Relaxed surfaces of Ag5Pd4 (I4/mmm)

Miller indices refer to the conventional cell with roughly a = 8.5 Å, c = 4.0 Å. A slab's termination, or an adsorbate's site, needn't be the most stable one. Unless it was free, the lattice is the bulk crystal's, which may come from another functional.

A (301) slab (20 Ag and 16 Pd atoms), relaxed in r2SCAN:
36
Lattice="8.5045 0 0 4.2428 7.3705 0 0 0 21.3884" pbc="T T F"
Ag 1.437 0.831 7.198
Ag 7.074 0.844 7.212
Ag 5.645 3.264 7.19
Ag 4.26 5.71 7.212
Ag 9.883 5.715 7.168
Pd 4.243 0.815 7.283
Pd 2.823 3.27 7.283
Pd 8.508 3.291 7.279
Pd 7.097 5.732 7.279
Pd 5.662 1.629 9.535
Pd 8.502 1.634 9.511
Pd 4.237 4.095 9.535
Ag 7.052 4.078 9.52
Pd 5.658 6.553 9.511
Ag 11.332 6.552 9.539
Ag 2.82 1.63 9.568
Ag 9.923 4.071 9.561
Ag 8.478 6.569 9.561
Ag 0.009 0.005 11.821
Ag 7.098 2.437 11.827
Ag 4.244 2.454 11.849
Ag 5.653 4.935 11.827
Pd 2.831 0.001 11.878
Pd 5.671 0.007 11.854
Pd 1.414 2.453 11.878
Pd 2.835 4.911 11.854
Ag 8.524 4.928 11.869
Pd 7.09 0.821 14.106
Pd 8.479 3.274 14.11
Pd 4.249 5.736 14.106
Pd 7.068 5.715 14.11
Ag 1.392 0.805 14.191
Ag 4.259 0.792 14.176
Ag 2.811 3.296 14.176
Ag 5.692 3.291 14.22
Ag 9.931 5.742 14.199

A (301) slab with H added as an adsorbate (20 Ag, 1 H and 16 Pd atoms), relaxed in r2SCAN with the first 18 atoms held:
37
Lattice="8.5045 0 0 4.2428 7.3705 0 0 0 21.3884" pbc="T T F"
Ag 1.437 0.831 5.948
Ag 5.645 3.264 5.94
Ag 9.883 5.715 5.918
Pd 4.243 0.815 6.033
Ag 7.074 0.844 5.962
Pd 2.823 3.27 6.033
Pd 8.508 3.291 6.029
Ag 4.26 5.71 5.962
Pd 7.097 5.732 6.029
Ag 2.82 1.63 8.318
Pd 5.662 1.629 8.285
Pd 8.502 1.634 8.261
Pd 4.237 4.095 8.285
Ag 7.052 4.078 8.27
Ag 9.923 4.071 8.311
Pd 5.658 6.553 8.261
Ag 8.478 6.569 8.311
Ag 11.332 6.552 8.289
Ag 0.004 0.003 10.586
Pd 2.827 0.01 10.647
Pd 1.419 2.445 10.647
Ag 7.093 2.43 10.587
Ag 4.247 2.456 10.614
Ag 5.644 4.936 10.587
Ag 8.513 4.923 10.633
Pd 11.325 4.909 10.622
Pd 9.904 7.366 10.622
Pd 7.084 0.817 12.871
Pd 8.488 3.26 12.899
Pd 4.243 5.731 12.871
Pd 7.061 5.73 12.899
Ag 1.386 0.802 12.971
Ag 4.262 0.801 12.957
Ag 2.821 3.293 12.957
Ag 5.687 3.288 13.013
Ag 9.928 5.74 12.986
H 7.581 4.383 13.841

A (301) slab with H added as an adsorbate (20 Ag, 1 H and 16 Pd atoms), relaxed in r2SCAN with the first 18 atoms held:
37
Lattice="8.5045 0 0 4.2428 7.3705 0 0 0 21.3884" pbc="T T F"
Ag 1.437 0.831 5.948
Ag 5.645 3.264 5.94
Ag 9.883 5.715 5.918
Pd 4.243 0.815 6.033
Ag 7.074 0.844 5.962
Pd 2.823 3.27 6.033
Pd 8.508 3.291 6.029
Ag 4.26 5.71 5.962
Pd 7.097 5.732 6.029
Ag 2.82 1.63 8.318
Pd 5.662 1.629 8.285
Pd 8.502 1.634 8.261
Pd 4.237 4.095 8.285
Ag 7.052 4.078 8.27
Ag 9.923 4.071 8.311
Pd 5.658 6.553 8.261
Ag 8.478 6.569 8.311
Ag 11.332 6.552 8.289
Ag 0.012 0.001 10.592
Ag 4.244 2.447 10.607
Ag 7.096 2.435 10.597
Pd 2.831 4.909 10.614
Ag 5.654 4.927 10.595
Ag 8.523 4.922 10.635
Pd 7.074 7.37 10.639
Pd 9.912 7.369 10.619
Pd 1.421 2.451 10.658
Ag 4.265 0.773 12.946
Pd 7.101 0.819 12.869
Pd 8.484 3.265 12.888
Pd 4.261 5.72 12.926
Pd 7.077 5.711 12.882
Ag 1.398 0.801 12.972
Ag 2.805 3.28 12.974
Ag 5.719 3.262 13.048
Ag 9.931 5.737 12.971
H 4.29 4.343 13.868

A (301) slab with S added as an adsorbate (20 Ag, 16 Pd and 1 S atoms), relaxed in r2SCAN with the first 18 atoms held:
37
Lattice="8.5045 0 0 4.2428 7.3705 0 0 0 21.3884" pbc="T T F"
Ag 1.437 0.831 5.948
Ag 5.645 3.264 5.94
Ag 9.883 5.715 5.918
Pd 4.243 0.815 6.033
Ag 7.074 0.844 5.962
Pd 2.823 3.27 6.033
Pd 8.508 3.291 6.029
Ag 4.26 5.71 5.962
Pd 7.097 5.732 6.029
Ag 2.82 1.63 8.318
Pd 5.662 1.629 8.285
Pd 8.502 1.634 8.261
Pd 4.237 4.095 8.285
Ag 7.052 4.078 8.27
Ag 9.923 4.071 8.311
Pd 5.658 6.553 8.261
Ag 8.478 6.569 8.311
Ag 11.332 6.552 8.289
Ag 0.012 0.006 10.591
Ag 7.094 2.439 10.591
Ag 4.245 2.458 10.617
Pd 2.826 4.907 10.609
Ag 5.659 4.937 10.6
Ag 8.529 4.926 10.625
Pd 7.085 7.368 10.647
Pd 9.91 7.366 10.617
Pd 1.418 2.443 10.654
Pd 7.078 0.847 12.869
Ag 2.807 3.295 12.95
Pd 8.501 3.294 12.862
Pd 4.19 5.698 12.887
Pd 7.157 5.702 12.937
Ag 4.275 0.815 12.955
Ag 1.389 0.866 13.007
Ag 5.703 3.291 13.021
Ag 9.939 5.753 12.974
S 5.646 6.27 14.525

A (301) slab with S added as an adsorbate (20 Ag, 16 Pd and 1 S atoms), relaxed in r2SCAN with the first 18 atoms held:
37
Lattice="8.5045 0 0 4.2428 7.3705 0 0 0 21.3884" pbc="T T F"
Ag 1.437 0.831 5.948
Ag 5.645 3.264 5.94
Ag 9.883 5.715 5.918
Pd 4.243 0.815 6.033
Ag 7.074 0.844 5.962
Pd 2.823 3.27 6.033
Pd 8.508 3.291 6.029
Ag 4.26 5.71 5.962
Pd 7.097 5.732 6.029
Ag 2.82 1.63 8.318
Pd 5.662 1.629 8.285
Pd 8.502 1.634 8.261
Pd 4.237 4.095 8.285
Ag 7.052 4.078 8.27
Ag 9.923 4.071 8.311
Pd 5.658 6.553 8.261
Ag 8.478 6.569 8.311
Ag 11.332 6.552 8.289
Ag 0.004 0.003 10.588
Pd 2.834 0.012 10.631
Ag 7.093 2.429 10.596
Pd 1.424 2.45 10.631
Ag 4.256 2.461 10.62
Ag 5.644 4.935 10.596
Ag 8.508 4.919 10.638
Pd 11.316 4.911 10.623
Pd 9.902 7.357 10.623
Ag 4.258 0.804 12.948
Pd 7.081 0.805 12.864
Pd 8.541 3.212 12.9
Ag 2.821 3.289 12.948
Pd 4.23 5.735 12.864
Pd 7.045 5.8 12.9
Ag 1.39 0.804 12.956
Ag 5.633 3.257 13.047
Ag 9.921 5.737 12.996
S 7.361 4.256 14.527
